Relaxed crystal structures

Mo2GeC (P63/mmc), relaxed in r2SCAN:
{"group": "P6_3/mmc", "cell": {"a": 3.139, "c": 12.443}, "sites": [["Mo", "4f", "1/3", "2/3", 0.5898], ["Ge", "2c", "1/3", "2/3", 0.25], ["C", "2a", 0, 0, 0]]}

Mo2GeC (P63/mmc), relaxed in r2SCAN:
{"group": "P6_3/mmc", "cell": {"a": 2.894, "c": 14.485}, "sites": [["Mo", "4f", "1/3", "2/3", 0.6547], ["C", "2c", "1/3", "2/3", 0.25], ["Ge", "2a", 0, 0, 0]]}

Mo2GeC (R-3m), relaxed in r2SCAN:
{"group": "R-3m", "cell": {"a": 3.106, "c": 19.311}, "sites": [["C", "3a", 0, 0, 0], ["Ge", "3b", 0, 0, 0.5], ["Mo", "6c", 0, 0, 0.2757]]}

Al2GeC (P63/mmc), relaxed in r2SCAN:
{"group": "P6_3/mmc", "cell": {"a": 3.084, "c": 12.727}, "sites": [["Al", "4f", "1/3", "2/3", 0.5812], ["Ge", "2c", "1/3", "2/3", 0.25], ["C", "2a", 0, 0, 0]]}

Cr2GeC (R-3m), relaxed in r2SCAN:
{"group": "R-3m", "cell": {"a": 3.017, "c": 18.396}, "sites": [["C", "3a", 0, 0, 0], ["Ge", "3b", 0, 0, 0.5], ["Cr", "6c", 0, 0, 0.2774]]}

Cr2GeC (Cmcm), relaxed in r2SCAN:
{"group": "Cmcm", "cell": {"a": 3.073, "b": 15.665, "c": 4}, "sites": [["Ge", "4c", 0, 0.0503, 0.25], ["Cr", "4c", 0, 0.2182, 0.25], ["Cr", "4c", 0, 0.3892, 0.25], ["C", "4c", 0, 0.7982, 0.25]]}

Cr2GeC (Pmmn), relaxed in r2SCAN:
{"group": "Pmmn", "origin": 2, "cell": {"a": 2.983, "b": 3.86, "c": 8.32}, "sites": [["Cr", "2a", 0.25, 0.25, 0.0587], ["Cr", "2a", 0.25, 0.25, 0.733], ["Ge", "2a", 0.25, 0.25, 0.4059], ["C", "2b", 0.25, 0.75, 0.0989]]}
